Relaxed structures from a DFT study of the etch step (*O)3Si(CH3) + H2O(g) → (*O)3Si(OH) + CH4(g) (H2O replacing CH3) on amorphous SiO2 with 4.1 Si-CH3 per nm²

They can include metastable forms, forms that only their symmetry keeps from distorting, and reference structures, such as a clean host or a free molecule. Many lattices were held, and may come from another functional. Learned potentials proposed many of the starting structures, and made any amorphous part.

A slab (6 C, 26 H, 55 O and 29 Si atoms), relaxed in r2SCAN+rVV10 with the first 34 atoms held:
116
Lattice="12.0481 0 0 -0.1842 12.0409 0 0 0 25" pbc="T T F"
H 6.495 8.504 6
H 1.397 2.37 6.221
H 5.891 4.253 6.189
H 11.44 11.547 6.236
O 0.269 11.591 6.618
O 0.771 2.226 6.933
O 8.161 3.645 7.092
H 10.633 4.226 7.212
Si 6.606 3.958 7.436
Si 6.571 8.685 7.449
Si 0.771 0.764 7.654
O 7.192 10.182 7.744
H 2.94 4.14 7.884
Si 9.444 3.98 8.027
O 5.941 2.668 8.148
O 7.549 7.546 8.092
O 5.076 8.57 8.086
O 2.237 0.405 8.21
O 6.488 5.182 8.481
O 9.145 0.083 8.704
O 11.695 0.874 8.784
O 9.067 5.368 8.81
O 3.884 10.753 8.875
O 9.703 2.679 8.951
Si 7.654 6.183 8.968
Si 7.948 10.878 9.001
Si 3.326 0.06 9.347
Si 10.2 1.178 9.301
Si 4.285 9.267 9.312
O 8.806 9.659 9.647
O 2.968 8.441 9.835
O 6.863 11.426 10.101
O 5.329 9.28 10.562
O 2.308 11.819 10.685
Si 3.002 4.307 9.335
O 2.99 5.901 9.485
O 4.468 1.165 9.659
Si 5.356 2.518 9.663
O 4.373 3.749 9.987
O 1.787 3.626 10.169
O 7.329 6.451 10.528
Si 2.845 7.033 10.599
O 6.526 2.618 10.796
O 10.352 1.093 10.9
Si 9.212 9.479 11.207
O 1.414 6.819 11.34
O 10.688 10.052 11.441
O 11.718 3.288 11.578
O 4.137 7.036 11.594
Si 1.289 3.345 11.687
O 9.045 7.965 11.715
Si 7.109 11.462 11.713
O 9.03 3.151 11.81
Si 10.456 2.343 11.928
Si 4.986 8.398 11.919
O 7.969 0.838 12.027
Si 7.593 2.399 11.994
Si 7.706 7.077 11.967
Si 2.022 0.323 12.128
O 8.178 10.335 12.1
O 1.976 1.958 12.217
O 0.333 11.863 12.346
O 6.427 7.954 12.513
O 1.669 4.6 12.681
Si 11.456 10.614 12.744
Si 1.168 6.158 12.81
O 5.895 11.295 12.772
O 3.999 9.267 12.862
O 8.058 5.977 13.074
O 0.339 9.368 13.184
O 2.788 11.669 13.247
O 10.756 1.784 13.403
O 7.046 2.696 13.498
O 11.72 6.193 13.45
O 1.951 7.208 13.797
Si 3.384 10.319 13.937
O 10.415 11.202 13.861
H 8.911 3.468 14.231
H 10.422 4.281 14.291
Si 1.159 8.555 14.321
Si 5.993 11.221 14.434
Si 10.329 0.663 14.493
Si 8.554 5.827 14.635
H 7.088 9.086 14.675
O 8.759 0.972 14.807
C 9.449 4.222 14.78
H 8.305 10.352 14.754
Si 7.365 1.814 14.851
O 2.269 9.584 14.862
O 6.226 0.693 15.016
Si 11.306 6.653 15.003
O 9.713 6.957 14.989
O 4.553 10.702 14.958
C 7.293 10.089 15.057
O 0.048 8.049 15.377
H 6.304 5.367 15.462
C 7.098 6.066 15.739
H 6.704 7.082 15.659
H 0.345 0.721 15.802
H 9.58 3.898 15.812
H 11.944 4.405 15.899
C 11.327 0.828 16.024
O 7.275 2.818 16.124
H 7.242 10.056 16.149
C 11.915 5.433 16.258
H 11.171 1.803 16.495
H 0.881 5.722 16.548
H 11.058 0.054 16.747
H 7.36 5.88 16.784
H 6.743 2.484 16.851
H 11.297 5.461 17.16
H 7.179 0.065 17.841
H 8.626 1.089 18.03
H 8.57 11.365 18.188
C 8.12 0.19 18.379
H 7.922 0.267 19.447

A slab (6 C, 26 H, 55 O and 29 Si atoms), relaxed in r2SCAN+rVV10 with the first 34 atoms held:
116
Lattice="12.0481 0 0 -0.1842 12.0409 0 0 0 25" pbc="T T F"
H 6.495 8.504 6
H 1.397 2.37 6.221
H 5.891 4.253 6.189
H 11.44 11.547 6.235
O 0.269 11.591 6.618
O 0.771 2.226 6.933
O 8.161 3.645 7.092
H 10.633 4.226 7.212
Si 6.606 3.958 7.436
Si 6.571 8.685 7.449
Si 0.771 0.764 7.654
O 7.192 10.182 7.744
H 2.94 4.14 7.884
Si 9.444 3.98 8.027
O 5.941 2.668 8.148
O 7.549 7.546 8.092
O 5.076 8.57 8.086
O 2.237 0.405 8.21
O 6.488 5.182 8.481
O 9.145 0.083 8.704
O 11.695 0.874 8.784
O 9.067 5.368 8.81
O 3.884 10.753 8.875
O 9.703 2.679 8.951
Si 7.654 6.183 8.968
Si 7.948 10.878 9.001
Si 3.326 0.06 9.347
Si 10.2 1.178 9.301
Si 4.285 9.267 9.312
O 8.806 9.659 9.647
O 2.968 8.441 9.835
O 6.863 11.426 10.101
O 5.329 9.28 10.562
O 2.308 11.819 10.685
Si 2.998 4.303 9.334
O 2.983 5.897 9.477
O 4.468 1.166 9.661
Si 5.356 2.52 9.665
O 4.368 3.747 9.988
O 1.783 3.615 10.169
O 7.334 6.453 10.529
Si 2.85 7.029 10.594
O 6.517 2.623 10.808
O 10.334 1.084 10.902
Si 9.226 9.487 11.205
O 1.423 6.811 11.338
O 10.703 10.058 11.442
O 11.717 3.261 11.589
O 4.151 7.026 11.578
Si 1.286 3.337 11.688
O 9.05 7.974 11.714
Si 7.108 11.455 11.71
O 9.02 3.145 11.814
Si 10.439 2.331 11.936
Si 4.986 8.394 11.915
Si 7.574 2.41 12.02
Si 7.711 7.087 11.966
Si 2.03 0.314 12.135
O 7.924 0.841 12.063
O 8.204 10.354 12.095
O 1.997 1.957 12.232
O 0.341 11.864 12.367
O 6.429 7.96 12.513
O 1.672 4.591 12.68
O 5.885 11.218 12.74
Si 1.179 6.154 12.81
O 3.974 9.245 12.848
Si 11.452 10.618 12.759
O 8.071 5.992 13.077
O 0.326 9.366 13.203
O 2.811 11.666 13.245
O 10.722 1.776 13.414
O 11.731 6.192 13.446
O 7.045 2.732 13.524
O 1.96 7.209 13.792
Si 3.388 10.301 13.933
O 10.405 11.205 13.869
H 3.298 2.543 14.139
H 10.396 4.305 14.202
H 8.908 3.449 14.303
Si 1.163 8.55 14.327
Si 6 11.189 14.401
Si 10.302 0.663 14.516
Si 8.572 5.847 14.635
H 7.112 9.084 14.735
H 8.325 10.354 14.705
O 8.733 0.973 14.847
C 9.468 4.241 14.772
O 6.181 0.684 14.905
H 4.293 1.679 14.905
Si 7.329 1.827 14.888
O 2.268 9.585 14.862
O 4.572 10.657 14.945
O 3.711 2.444 15.003
Si 11.334 6.637 15.01
O 9.743 6.956 15
C 7.326 10.107 15.054
O 0.07 8.032 15.393
H 6.307 5.435 15.491
H 6.736 7.141 15.6
C 7.118 6.126 15.735
H 0.337 0.749 15.794
H 9.714 3.959 15.796
H -0.03 4.377 15.832
C 11.32 0.833 16.033
H 7.307 10.135 16.147
C 11.964 5.392 16.228
C 7.067 2.764 16.442
H 6.04 3.144 16.437
H 11.158 1.8 16.515
H 0.925 5.692 16.522
H 7.745 3.589 16.636
H 11.078 0.048 16.755
H 7.37 6.006 16.792
H 11.354 5.374 17.136
H 7.147 2.049 17.267

A slab (6 C, 26 H, 55 O and 29 Si atoms), relaxed in r2SCAN+rVV10 with the first 34 atoms held:
116
Lattice="12.0481 0 0 -0.1842 12.0409 0 0 0 25" pbc="T T F"
H 6.495 8.504 6
H 1.397 2.37 6.221
H 5.891 4.253 6.189
H 11.44 11.547 6.235
O 0.269 11.591 6.618
O 0.771 2.226 6.933
O 8.161 3.645 7.092
H 10.633 4.226 7.212
Si 6.606 3.958 7.436
Si 6.571 8.685 7.449
Si 0.771 0.764 7.654
O 7.192 10.182 7.744
H 2.94 4.14 7.884
Si 9.444 3.98 8.027
O 5.941 2.668 8.148
O 7.549 7.546 8.092
O 5.076 8.57 8.086
O 2.237 0.405 8.21
O 6.488 5.182 8.481
O 9.145 0.083 8.704
O 11.695 0.874 8.784
O 9.067 5.368 8.81
O 3.884 10.753 8.875
O 9.703 2.679 8.951
Si 7.654 6.183 8.968
Si 7.948 10.878 9.001
Si 3.326 0.06 9.347
Si 10.2 1.178 9.301
Si 4.285 9.267 9.312
O 8.806 9.659 9.647
O 2.968 8.441 9.835
O 6.863 11.426 10.101
O 5.329 9.28 10.562
O 2.308 11.819 10.685
Si 2.992 4.304 9.334
O 2.982 5.899 9.476
O 4.47 1.164 9.658
Si 5.353 2.52 9.665
O 4.363 3.746 9.986
O 1.774 3.626 10.168
O 7.335 6.452 10.53
Si 2.849 7.029 10.593
O 6.512 2.625 10.812
O 10.332 1.087 10.902
Si 9.228 9.486 11.204
O 1.422 6.821 11.339
O 10.705 10.054 11.441
O 11.709 3.271 11.591
O 4.151 7.024 11.577
Si 1.282 3.339 11.69
O 9.051 7.974 11.714
Si 7.109 11.454 11.71
O 9.014 3.145 11.819
Si 10.437 2.334 11.935
Si 4.987 8.391 11.913
Si 7.569 2.409 12.023
Si 7.713 7.087 11.966
Si 2.031 0.321 12.134
O 7.922 0.84 12.065
O 8.205 10.354 12.095
O 1.979 1.955 12.213
O 0.344 11.858 12.37
O 6.43 7.959 12.513
O 1.663 4.598 12.678
O 5.888 11.217 12.744
Si 1.176 6.159 12.808
Si 11.456 10.614 12.758
O 3.979 9.24 12.852
O 8.073 5.995 13.08
O 0.328 9.36 13.204
O 2.814 11.661 13.235
O 10.72 1.774 13.411
O 11.728 6.204 13.447
O 7.042 2.724 13.532
O 1.961 7.208 13.796
Si 3.388 10.304 13.925
O 10.407 11.198 13.868
H 10.401 4.304 14.189
H 8.914 3.447 14.301
Si 1.166 8.551 14.329
Si 6.003 11.185 14.401
Si 10.309 0.656 14.511
Si 8.579 5.845 14.635
H 7.114 9.079 14.738
H 8.327 10.35 14.709
O 8.737 0.96 14.844
C 9.476 4.238 14.766
O 6.183 0.676 14.923
Si 7.337 1.814 14.89
O 2.272 9.588 14.864
O 4.573 10.652 14.946
Si 11.338 6.642 15.012
O 9.745 6.955 15.009
C 7.327 10.102 15.057
O 0.074 8.036 15.399
H 6.312 5.432 15.491
H 6.752 7.134 15.622
C 7.127 6.114 15.742
H 0.346 0.772 15.789
H 4.241 1.034 15.752
H 9.73 3.957 15.788
H -0.04 4.377 15.837
C 11.327 0.832 16.027
C -0.072 5.396 16.224
H 7.308 10.131 16.151
O 3.458 1.103 16.315
H 11.147 1.792 16.517
C 7.099 2.746 16.453
H 6.07 3.116 16.495
H 0.948 5.685 16.491
H 7.773 3.578 16.631
H 11.098 0.038 16.744
H 3.367 0.211 16.663
H 7.381 5.978 16.797
H 11.389 5.395 17.147
H 7.212 2.029 17.272

A slab (6 C, 26 H, 55 O and 29 Si atoms), relaxed in r2SCAN+rVV10 with the first 34 atoms held:
116
Lattice="12.0481 0 0 -0.1842 12.0409 0 0 0 25" pbc="T T F"
H 6.495 8.504 6
H 1.397 2.37 6.221
H 5.891 4.253 6.189
H 11.44 11.547 6.235
O 0.269 11.591 6.618
O 0.771 2.226 6.933
O 8.161 3.645 7.092
H 10.633 4.226 7.212
Si 6.606 3.958 7.436
Si 6.571 8.685 7.449
Si 0.771 0.764 7.654
O 7.192 10.182 7.744
H 2.94 4.14 7.884
Si 9.444 3.98 8.027
O 5.941 2.668 8.148
O 7.549 7.546 8.092
O 5.076 8.57 8.086
O 2.237 0.405 8.21
O 6.488 5.182 8.481
O 9.145 0.083 8.704
O 11.695 0.874 8.784
O 9.067 5.368 8.81
O 3.884 10.753 8.875
O 9.703 2.679 8.951
Si 7.654 6.183 8.968
Si 7.948 10.878 9.001
Si 3.326 0.06 9.347
Si 10.2 1.178 9.301
Si 4.285 9.267 9.312
O 8.806 9.659 9.647
O 2.968 8.441 9.835
O 6.863 11.426 10.101
O 5.329 9.28 10.562
O 2.308 11.819 10.685
Si 2.992 4.303 9.335
O 2.98 5.898 9.477
O 4.47 1.164 9.658
Si 5.353 2.52 9.665
O 4.363 3.747 9.986
O 1.774 3.624 10.168
O 7.335 6.452 10.53
Si 2.848 7.029 10.593
O 6.512 2.625 10.812
O 10.332 1.087 10.902
Si 9.229 9.486 11.203
O 1.422 6.821 11.342
O 10.707 10.053 11.442
O 11.71 3.271 11.593
O 4.152 7.024 11.575
Si 1.283 3.337 11.69
O 9.05 7.974 11.714
Si 7.11 11.453 11.71
O 9.013 3.144 11.82
Si 10.437 2.334 11.936
Si 4.986 8.391 11.913
Si 7.568 2.408 12.023
Si 7.712 7.088 11.966
Si 2.032 0.319 12.135
O 7.92 0.84 12.065
O 8.208 10.355 12.095
O 1.98 1.954 12.214
O 0.346 11.856 12.373
O 6.429 7.96 12.513
O 1.666 4.597 12.677
O 5.889 11.212 12.744
Si 1.179 6.157 12.81
Si 11.457 10.612 12.76
O 3.977 9.238 12.852
O 8.07 5.996 13.082
O 0.326 9.357 13.207
O 2.817 11.66 13.235
O 10.719 1.773 13.412
O 7.04 2.721 13.533
O 11.731 6.2 13.451
O 1.963 7.207 13.797
Si 3.388 10.303 13.926
O 10.407 11.197 13.869
H 10.398 4.303 14.191
H 8.907 3.451 14.3
Si 1.167 8.549 14.331
Si 6.006 11.178 14.401
Si 10.308 0.656 14.512
Si 8.579 5.849 14.635
H 7.111 9.07 14.744
H 8.329 10.336 14.707
O 8.736 0.958 14.845
C 9.472 4.24 14.766
O 6.184 0.669 14.923
Si 7.334 1.81 14.89
O 2.271 9.588 14.865
O 4.575 10.648 14.947
Si 11.338 6.64 15.014
O 9.746 6.959 15.005
C 7.328 10.093 15.057
O 0.078 8.032 15.403
H 6.318 5.435 15.506
H 6.753 7.14 15.628
H 4.222 1.026 15.698
C 7.132 6.121 15.749
H 0.345 0.779 15.787
H 9.723 3.958 15.788
H -0.047 4.376 15.842
C 11.326 0.83 16.029
O 3.435 1.14 16.248
C 11.959 5.392 16.234
H 7.311 10.128 16.151
H 11.142 1.787 16.525
C 7.091 2.745 16.451
H 6.059 3.105 16.49
H 0.925 5.682 16.523
H 7.757 3.584 16.625
H 11.105 0.03 16.741
H 3.35 0.285 16.682
H 7.393 5.989 16.802
H 11.353 5.384 17.144
H 7.211 2.033 17.274

A slab (6 C, 26 H, 55 O and 29 Si atoms), relaxed in r2SCAN+rVV10 with the first 34 atoms held:
116
Lattice="12.0481 0 0 -0.1842 12.0409 0 0 0 25" pbc="T T F"
H 6.495 8.504 6
H 1.397 2.37 6.221
H 5.891 4.253 6.189
H 11.44 11.547 6.235
O 0.269 11.591 6.618
O 0.771 2.226 6.933
O 8.161 3.645 7.092
H 10.633 4.226 7.212
Si 6.606 3.958 7.436
Si 6.571 8.685 7.449
Si 0.771 0.764 7.654
O 7.192 10.182 7.744
H 2.94 4.14 7.884
Si 9.444 3.98 8.027
O 5.941 2.668 8.148
O 7.549 7.546 8.092
O 5.076 8.57 8.086
O 2.237 0.405 8.21
O 6.488 5.182 8.481
O 9.145 0.083 8.704
O 11.695 0.874 8.784
O 9.067 5.368 8.81
O 3.884 10.753 8.875
O 9.703 2.679 8.951
Si 7.654 6.183 8.968
Si 7.948 10.878 9.001
Si 3.326 0.06 9.347
Si 10.2 1.178 9.301
Si 4.285 9.267 9.312
O 8.806 9.659 9.647
O 2.968 8.441 9.835
O 6.863 11.426 10.101
O 5.329 9.28 10.562
O 2.308 11.819 10.685
Si 2.997 4.303 9.335
O 2.978 5.897 9.48
O 4.467 1.167 9.661
Si 5.357 2.52 9.665
O 4.371 3.751 9.984
O 1.787 3.611 10.173
O 7.332 6.455 10.528
Si 2.849 7.03 10.596
O 6.517 2.623 10.808
O 10.336 1.084 10.902
Si 9.226 9.486 11.204
O 1.423 6.813 11.344
O 10.703 10.055 11.442
O 11.719 3.261 11.591
O 4.151 7.026 11.579
Si 1.288 3.335 11.692
O 9.051 7.974 11.712
Si 7.109 11.455 11.711
O 9.021 3.144 11.815
Si 10.441 2.33 11.937
Si 4.987 8.394 11.915
Si 7.575 2.409 12.02
Si 7.712 7.087 11.964
Si 2.032 0.313 12.136
O 7.927 0.84 12.062
O 8.204 10.353 12.095
O 1.996 1.955 12.239
O 0.343 11.861 12.368
O 6.43 7.96 12.513
O 1.673 4.591 12.683
O 5.886 11.22 12.742
Si 1.179 6.153 12.815
Si 11.454 10.615 12.759
O 3.976 9.244 12.851
O 8.073 5.988 13.069
O 0.328 9.362 13.202
O 2.812 11.664 13.244
O 10.724 1.774 13.414
O 7.046 2.73 13.524
O 11.731 6.189 13.453
O 1.96 7.207 13.798
Si 3.389 10.301 13.935
O 10.406 11.201 13.868
H 10.397 4.308 14.201
H 3.245 2.474 14.257
H 8.91 3.45 14.3
Si 1.164 8.55 14.33
Si 6.001 11.191 14.403
Si 10.305 0.658 14.515
Si 8.568 5.847 14.629
H 8.324 10.346 14.685
O 8.736 0.97 14.845
C 9.467 4.242 14.77
H 7.103 9.085 14.764
O 6.183 0.685 14.908
Si 7.334 1.825 14.889
O 2.269 9.585 14.864
O 4.573 10.659 14.947
H 4.3 1.644 14.981
Si 11.327 6.641 15.013
O 9.736 6.959 14.994
O 3.676 2.371 15.113
C 7.329 10.112 15.057
O 0.067 8.034 15.394
H 6.292 5.443 15.454
H 6.733 7.144 15.59
C 7.105 6.124 15.717
H 0.342 0.737 15.791
H 9.712 3.961 15.794
H -0.065 4.382 15.868
C 11.325 0.828 16.03
C 11.943 5.404 16.246
H 7.331 10.164 16.151
C 7.079 2.762 16.444
H 6.054 3.146 16.444
H 11.17 1.798 16.508
H 0.909 5.694 16.537
H 7.761 3.583 16.639
H 11.08 0.048 16.756
H 7.341 5.988 16.776
H 11.332 5.41 17.154
H 7.157 2.044 17.267

A slab (5 C, 22 H, 55 O and 29 Si atoms), relaxed in r2SCAN+rVV10 with the first 34 atoms held:
111
Lattice="12.0481 0 0 -0.1842 12.0409 0 0 0 25" pbc="T T F"
H 6.495 8.504 6
H 1.397 2.37 6.221
H 5.891 4.253 6.189
H 11.44 11.547 6.235
O 0.269 11.591 6.618
O 0.771 2.226 6.933
O 8.161 3.645 7.092
H 10.633 4.226 7.212
Si 6.606 3.958 7.436
Si 6.571 8.685 7.449
Si 0.771 0.764 7.654
O 7.192 10.182 7.744
H 2.94 4.14 7.884
Si 9.444 3.98 8.027
O 5.941 2.668 8.148
O 7.549 7.546 8.092
O 5.076 8.57 8.086
O 2.237 0.405 8.21
O 6.488 5.182 8.481
O 9.145 0.083 8.704
O 11.695 0.874 8.784
O 9.067 5.368 8.81
O 3.884 10.753 8.875
O 9.703 2.679 8.951
Si 7.654 6.183 8.968
Si 7.948 10.878 9.001
Si 3.326 0.06 9.347
Si 10.2 1.178 9.301
Si 4.285 9.267 9.312
O 8.806 9.659 9.647
O 2.968 8.441 9.835
O 6.863 11.426 10.101
O 5.329 9.28 10.562
O 2.308 11.819 10.685
Si 3.002 4.308 9.334
O 2.994 5.902 9.483
O 4.469 1.164 9.659
Si 5.355 2.518 9.662
O 4.37 3.747 9.988
O 1.785 3.627 10.167
O 7.331 6.451 10.529
Si 2.847 7.033 10.598
O 6.526 2.622 10.792
O 10.35 1.092 10.9
Si 9.213 9.481 11.207
O 1.416 6.817 11.337
O 10.689 10.054 11.445
O 11.718 3.288 11.578
O 4.139 7.036 11.594
Si 1.289 3.345 11.686
O 9.046 7.968 11.716
Si 7.108 11.464 11.713
O 9.031 3.152 11.808
Si 10.455 2.343 11.927
Si 4.987 8.399 11.92
O 7.964 0.841 12.027
Si 7.591 2.404 11.991
Si 7.708 7.08 11.968
Si 2.022 0.322 12.129
O 8.18 10.339 12.099
O 1.975 1.956 12.215
O 0.334 11.86 12.35
O 6.428 7.958 12.513
O 1.672 4.599 12.679
Si 1.17 6.156 12.807
Si 11.453 10.615 12.75
O 5.893 11.292 12.77
O 3.997 9.268 12.861
O 8.06 5.982 13.076
O 0.331 9.366 13.195
O 2.788 11.668 13.247
O 10.754 1.783 13.402
O 11.722 6.191 13.447
O 7.042 2.706 13.493
O 1.954 7.208 13.792
Si 3.383 10.317 13.937
O 10.415 11.205 13.868
H 8.915 3.458 14.226
H 10.424 4.274 14.284
Si 1.159 8.551 14.324
Si 5.988 11.23 14.433
Si 10.321 0.668 14.495
Si 8.56 5.821 14.635
H 7.059 9.093 14.738
H 8.298 10.339 14.702
O 8.748 0.974 14.797
Si 7.359 1.82 14.845
C 9.451 4.215 14.774
O 2.269 9.581 14.862
O 6.209 0.708 15
Si 11.315 6.639 15.005
O 9.722 6.946 14.995
O 4.552 10.702 14.958
C 7.297 10.11 15.061
H 6.289 5.407 15.426
O 0.056 8.035 15.384
C 7.107 6.058 15.744
H 6.753 7.092 15.72
H 0.319 0.722 15.835
H 9.584 3.895 15.807
H 11.977 4.385 15.869
C 11.3 0.846 16.037
O 7.286 2.804 16.135
C 11.93 5.407 16.246
H 7.296 10.129 16.155
H 11.147 1.83 16.488
H 0.889 5.705 16.551
H 11.011 0.088 16.77
H 6.607 2.565 16.771
H 7.356 5.807 16.779
H 11.304 5.409 17.143

A slab (5 C, 22 H, 55 O and 29 Si atoms), relaxed in r2SCAN+rVV10 with the first 34 atoms held:
111
Lattice="12.0481 0 0 -0.1842 12.0409 0 0 0 25" pbc="T T F"
H 6.495 8.504 6
H 1.397 2.37 6.221
H 5.891 4.253 6.189
H 11.44 11.547 6.235
O 0.269 11.591 6.618
O 0.771 2.226 6.933
O 8.161 3.645 7.092
H 10.633 4.226 7.212
Si 6.606 3.958 7.436
Si 6.571 8.685 7.449
Si 0.771 0.764 7.654
O 7.192 10.182 7.744
H 2.94 4.14 7.884
Si 9.444 3.98 8.027
O 5.941 2.668 8.148
O 7.549 7.546 8.092
O 5.076 8.57 8.086
O 2.237 0.405 8.21
O 6.488 5.182 8.481
O 9.145 0.083 8.704
O 11.695 0.874 8.784
O 9.067 5.368 8.81
O 3.884 10.753 8.875
O 9.703 2.679 8.951
Si 7.654 6.183 8.968
Si 7.948 10.878 9.001
Si 3.326 0.06 9.347
Si 10.2 1.178 9.301
Si 4.285 9.267 9.312
O 8.806 9.659 9.647
O 2.968 8.441 9.835
O 6.863 11.426 10.101
O 5.329 9.28 10.562
O 2.308 11.819 10.685
Si 2.997 4.307 9.335
O 2.989 5.901 9.484
O 4.47 1.164 9.659
Si 5.354 2.519 9.663
O 4.366 3.746 9.987
O 1.779 3.629 10.169
O 7.33 6.454 10.528
Si 2.848 7.033 10.599
O 6.52 2.626 10.8
O 10.341 1.084 10.9
Si 9.22 9.486 11.205
O 1.418 6.821 11.342
O 10.698 10.051 11.438
O 11.713 3.276 11.584
O 4.143 7.034 11.591
Si 1.284 3.343 11.689
O 9.047 7.973 11.716
Si 7.105 11.459 11.714
O 9.026 3.145 11.808
Si 10.448 2.332 11.931
Si 4.985 8.401 11.92
O 7.94 0.842 12.047
Si 7.582 2.407 12.003
Si 7.708 7.086 11.964
Si 2.025 0.322 12.13
O 8.193 10.348 12.096
O 1.978 1.957 12.215
O 0.336 11.862 12.352
O 6.427 7.957 12.515
O 1.662 4.6 12.681
Si 11.459 10.612 12.747
Si 1.17 6.16 12.811
O 5.89 11.255 12.761
O 3.987 9.26 12.859
O 8.068 5.983 13.067
O 0.342 9.364 13.184
O 2.793 11.668 13.247
O 10.741 1.765 13.404
O 11.72 6.204 13.448
O 7.05 2.723 13.511
O 1.954 7.206 13.802
Si 3.386 10.317 13.938
O 10.417 11.191 13.866
H 8.984 3.435 14.213
H 10.471 4.297 14.231
Si 1.163 8.556 14.324
Si 5.994 11.217 14.426
Si 10.323 0.65 14.505
Si 8.592 5.802 14.611
C 9.51 4.212 14.739
H 8.301 10.315 14.686
O 8.754 0.956 14.824
H 7.053 9.08 14.768
Si 7.369 1.811 14.855
O 2.27 9.586 14.864
O 6.217 0.7 14.96
Si 11.321 6.651 15.009
O 9.722 6.943 15.002
O 4.56 10.689 14.955
C 7.303 10.102 15.063
H 6.269 5.411 15.346
O 0.051 8.052 15.381
C 7.121 5.99 15.722
H 6.794 7.034 15.746
H 0.339 0.692 15.816
H 9.674 3.897 15.77
H -0.052 4.403 15.883
C 11.323 0.823 16.032
H 6.885 3.589 16.119
O 7.34 2.746 16.172
H 7.316 10.151 16.156
C 11.945 5.427 16.252
H 11.184 1.807 16.487
H 0.904 5.732 16.551
H 11.039 0.067 16.769
H 7.339 5.698 16.754
H 11.324 5.434 17.153

A slab (5 C, 22 H, 55 O and 29 Si atoms), relaxed in r2SCAN+rVV10 with the first 34 atoms held:
111
Lattice="12.0481 0 0 -0.1842 12.0409 0 0 0 25" pbc="T T F"
H 6.495 8.504 6
H 1.397 2.37 6.221
H 5.891 4.253 6.189
H 11.44 11.547 6.235
O 0.269 11.591 6.618
O 0.771 2.226 6.933
O 8.161 3.645 7.092
H 10.633 4.226 7.212
Si 6.606 3.958 7.436
Si 6.571 8.685 7.449
Si 0.771 0.764 7.654
O 7.192 10.182 7.744
H 2.94 4.14 7.884
Si 9.444 3.98 8.027
O 5.941 2.668 8.148
O 7.549 7.546 8.092
O 5.076 8.57 8.086
O 2.237 0.405 8.21
O 6.488 5.182 8.481
O 9.145 0.083 8.704
O 11.695 0.874 8.784
O 9.067 5.368 8.81
O 3.884 10.753 8.875
O 9.703 2.679 8.951
Si 7.654 6.183 8.968
Si 7.948 10.878 9.001
Si 3.326 0.06 9.347
Si 10.2 1.178 9.301
Si 4.285 9.267 9.312
O 8.806 9.659 9.647
O 2.968 8.441 9.835
O 6.863 11.426 10.101
O 5.329 9.28 10.562
O 2.308 11.819 10.685
Si 3.001 4.307 9.335
O 2.99 5.901 9.484
O 4.469 1.165 9.659
Si 5.355 2.519 9.662
O 4.371 3.748 9.987
O 1.786 3.625 10.167
O 7.33 6.451 10.529
Si 2.846 7.032 10.598
O 6.526 2.62 10.794
O 10.35 1.093 10.9
Si 9.213 9.481 11.207
O 1.415 6.818 11.34
O 10.689 10.053 11.444
O 11.718 3.288 11.578
O 4.139 7.035 11.592
Si 1.289 3.344 11.687
O 9.045 7.967 11.715
Si 7.108 11.462 11.713
O 9.029 3.152 11.811
Si 10.455 2.344 11.928
Si 4.986 8.398 11.919
O 7.963 0.839 12.029
Si 7.59 2.402 11.993
Si 7.707 7.079 11.968
Si 2.023 0.322 12.129
O 8.18 10.338 12.099
O 1.976 1.956 12.217
O 0.335 11.86 12.351
O 6.427 7.956 12.514
O 1.672 4.598 12.68
Si 11.454 10.615 12.749
Si 1.172 6.155 12.81
O 5.893 11.288 12.768
O 3.996 9.265 12.86
O 8.06 5.981 13.076
O 0.331 9.365 13.193
O 2.79 11.668 13.247
O 10.753 1.786 13.404
O 7.041 2.702 13.495
O 11.724 6.188 13.453
O 1.955 7.208 13.795
Si 3.384 10.316 13.936
O 10.414 11.205 13.865
H 8.894 3.476 14.23
H 10.414 4.271 14.309
Si 1.16 8.552 14.324
Si 5.99 11.223 14.431
Si 10.323 0.668 14.496
Si 8.556 5.833 14.638
H 7.078 9.091 14.725
H 8.305 10.349 14.718
O 8.751 0.976 14.803
Si 7.358 1.815 14.846
C 9.435 4.222 14.788
O 2.269 9.583 14.862
O 6.212 0.699 15
Si 11.313 6.646 15.007
O 9.721 6.956 14.99
O 4.555 10.695 14.957
C 7.301 10.106 15.06
O 0.057 8.039 15.384
H 6.362 5.3 15.559
H 6.624 7.052 15.552
C 7.1 6.085 15.739
H 0.329 0.731 15.822
H 9.553 3.893 15.821
H 11.911 4.389 15.918
C 11.309 0.839 16.034
O 7.274 2.796 16.139
H 7.284 10.116 16.154
C 11.922 5.423 16.258
H 11.149 1.815 16.499
H 0.904 5.687 16.514
H 11.035 0.067 16.758
H 6.605 2.54 16.779
H 7.39 6.044 16.792
H 11.333 5.486 17.178
